Relaxed point defects in YNi6Ge4 (R-3m)

Each is one defect in a periodic cell, named by the atoms that it adds and removes. Nearby atoms may have rearranged, and its site needn't be the most stable one. Unless it was free, the lattice is the bulk crystal's, which may come from another functional.

One Y vacancy (Ge24Ni36Y5), relaxed in r2SCAN:
65
Lattice="-2.5445 -7.3453 6.5096 -7.6335 1.4691 6.5096 -7.6335 -1.4691 -6.5096" pbc="T T T"
Ge -7.637 -1.464 -4.046
Ge -7.637 -4.434 -2.702
Ni -8.931 -2.241 -2.085
Ni -6.333 -2.213 -2.083
Ni -10.205 -4.408 -1.887
Ni -11.459 -2.22 -1.891
Ge -7.637 -1.467 -0.112
Ge -10.2 -6.038 -0.024
Y -7.669 -4.465 0.005
Ge -5.121 -2.955 0.009
Ge -10.171 -2.931 0.019
Ge -12.862 -1.405 -0.032
Ge -2.385 -1.375 -0.041
Y -5.043 -0.009 -0.003
Ni -6.371 -6.616 1.878
Ni -10.19 -4.446 1.936
Ni -11.494 -2.206 1.934
Ni -8.884 -2.185 1.9
Ni -6.389 -2.185 1.892
Ni -3.778 -2.198 1.903
Ni -11.409 -6.62 2.007
Ni -8.957 -6.623 1.997
Ni -5.106 -4.442 1.969
Ni -13.98 -2.164 1.989
Ni -1.277 -2.162 1.969
Ni -12.754 -0.04 1.988
Ni -7.627 -0.013 2.032
Ni -2.514 -0.03 1.971
Ge -12.716 -4.44 2.725
Ge -7.644 -4.409 2.723
Ge -10.209 -0.017 2.702
Ge -5.052 0.007 2.694
Ge -12.76 -7.352 3.815
Ge -7.602 -7.329 3.808
Ge -10.168 -2.936 3.787
Ge -5.095 -2.905 3.785
Ni -15.298 -7.315 4.538
Ni -10.185 -7.332 4.477
Ni -5.057 -7.305 4.521
Ni -16.535 -5.183 4.541
Ni -3.831 -5.181 4.52
Ni -12.705 -2.904 4.541
Ni -8.854 -0.722 4.512
Ni -6.402 -0.725 4.503
Ni -11.423 -5.16 4.617
Ni -8.927 -5.16 4.61
Ni -14.034 -5.147 4.607
Ni -6.317 -5.139 4.576
Ni -7.622 -2.899 4.573
Ni -11.441 -0.73 4.632
Y -12.769 -7.336 6.513
Ge -4.949 -5.941 6.541
Ge -12.69 -4.391 6.5
Ge -7.641 -4.414 6.49
Y -10.142 -2.881 6.504
Y -5.089 -2.938 6.51
Ge -7.612 -1.308 6.534
Ge -15.427 -5.971 6.551
Ge -10.174 -5.879 6.622
Ni -6.352 -5.125 8.401
Ni -7.606 -2.937 8.396
Ni -11.479 -5.133 8.592
Ni -8.881 -5.105 8.595
Ge -10.174 -2.911 9.211
Ge -10.174 -5.882 10.555

One Ni vacancy (Ge24Ni35Y6, net moment 3.2 μB), relaxed in r2SCAN:
65
Lattice="-2.5445 -7.3453 6.5096 -7.6335 1.4691 6.5096 -7.6335 -1.4691 -6.5096" pbc="T T T"
Ge -7.678 -1.468 -3.797
Ge -7.64 -4.414 -2.702
Ni -11.434 -2.254 -1.985
Ni -6.332 -2.177 -1.967
Ni -10.177 -4.398 -1.898
Ni -8.933 -2.241 -1.92
Y -12.67 -4.432 0.007
Y -7.623 -4.372 0.001
Ge -5.085 -2.921 0.036
Ge -12.713 -1.486 -0.025
Ge -2.559 -1.474 -0.031
Ge -7.654 -1.447 -0.02
Ge -10.084 -5.938 0.051
Ge -10.185 -2.922 0.062
Ni -11.39 -6.652 1.943
Ni -10.115 -4.443 1.939
Ni -5.091 -4.427 1.949
Ni -6.382 -2.17 1.941
Ni -1.299 -2.199 1.95
Ni -6.385 -6.551 1.974
Ni -13.958 -2.201 1.96
Ni -11.466 -2.156 1.971
Ni -8.885 -2.163 1.983
Ni -3.793 -2.187 1.971
Ni -12.787 -0.006 1.976
Ni -7.631 -0.019 1.979
Ni -2.559 -0.037 1.961
Ge -12.704 -4.427 2.708
Ge -7.667 -4.379 2.706
Ge -10.205 0.026 2.732
Ge -5.095 0.031 2.691
Ge -7.811 -7.246 3.707
Ge -12.704 -7.331 3.818
Ge -10.188 -2.964 3.815
Ge -5.109 -2.938 3.811
Ni -16.514 -5.169 4.547
Ni -6.336 -5.184 4.506
Ni -15.224 -7.322 4.601
Ni -10.231 -7.313 4.586
Ni -5.056 -7.313 4.587
Ni -14.015 -5.16 4.583
Ni -11.418 -5.117 4.577
Ni -8.928 -5.134 4.603
Ni -3.838 -5.149 4.596
Ni -12.751 -2.894 4.557
Ni -7.592 -2.907 4.575
Ni -8.891 -0.776 4.572
Ni -11.483 -0.742 4.569
Ni -6.393 -0.723 4.556
Y -12.77 -7.323 6.534
Y -7.643 -7.334 6.462
Ge -12.731 -4.403 6.488
Ge -7.601 -4.399 6.48
Y -10.175 -2.937 6.529
Y -7.64 1.431 6.517
Ge -10.206 -5.876 6.561
Ge -5.093 -5.874 6.559
Ge -15.335 -5.834 6.607
Ge -7.61 -1.492 6.556
Ni -8.899 -5.114 8.44
Ni -11.495 -5.135 8.491
Ni -6.403 -5.147 8.473
Ni -7.628 -2.974 8.471
Ge -10.186 -2.933 9.239
Ge -10.156 -5.854 10.325

One Ge vacancy (Ge23Ni36Y6), relaxed in r2SCAN:
65
Lattice="-2.5445 -7.3453 6.5096 -7.6335 1.4691 6.5096 -7.6335 -1.4691 -6.5096" pbc="T T T"
Y -7.631 -1.473 -4.615
Ge -7.601 -4.226 -2.779
Ni -8.922 -2.248 -2.111
Ni -6.321 -2.195 -2.115
Ni -10.146 -4.439 -1.951
Ni -11.457 -2.275 -2.029
Ge -7.64 -1.464 -0.156
Ge -10.204 -6.074 -0.064
Ge -5.133 -2.964 -0.081
Ge -10.16 -2.884 -0.094
Ge -12.818 -1.383 -0.067
Ge -2.396 -1.388 -0.06
Y -5.049 -0.017 -0.061
Y -7.688 -4.463 -0.033
Ni -10.148 -4.352 1.785
Ni -11.371 -2.177 1.827
Ni -8.867 -2.159 1.846
Ni -6.417 -2.231 1.827
Ni -3.894 -2.229 1.791
Ni -11.496 -6.38 1.941
Ni -8.842 -6.376 1.939
Ni -5.092 -4.443 1.925
Ni -13.778 -2.37 1.925
Ni -2.776 -0.088 1.922
Ni -12.5 -0.045 1.936
Ni -6.301 -6.578 1.98
Ni -1.476 -2.373 1.964
Ni -7.614 -0.011 1.99
Ge -12.784 -4.484 2.728
Ge -7.578 -4.32 2.725
Ge -10.092 0.001 2.663
Ge -5.176 -0.008 2.659
Ge -12.579 -7.469 3.727
Ge -7.759 -7.39 3.738
Ge -10.156 -2.951 3.726
Ge -5.105 -2.901 3.745
Ni -15.116 -7.302 4.462
Ni -10.184 -7.315 4.453
Ni -5.051 -7.304 4.493
Ni -16.612 -5.329 4.521
Ni -3.917 -5.122 4.474
Ni -12.688 -2.891 4.474
Ni -8.865 -0.758 4.525
Ni -11.443 -0.716 4.522
Ni -6.409 -0.677 4.55
Ni -11.455 -5.153 4.602
Ni -6.375 -5.209 4.623
Ni -8.938 -5.118 4.56
Ni -14.137 -5.02 4.632
Ni -7.568 -2.906 4.666
Y -12.751 -7.289 6.442
Y -10.163 -2.894 6.45
Ge -15.425 -5.975 6.549
Ge -12.726 -4.371 6.472
Ge -7.649 -4.421 6.526
Y -5.07 -2.937 6.475
Ge -10.152 -5.874 6.562
Ge -4.963 -5.949 6.56
Ge -7.623 -1.326 6.592
Ni -11.458 -5.125 8.528
Ni -6.417 -5.142 8.488
Ni -7.635 -2.994 8.522
Ni -8.903 -5.127 8.572
Ge -10.2 -3.001 9.185
Ge -10.2 -5.916 10.541
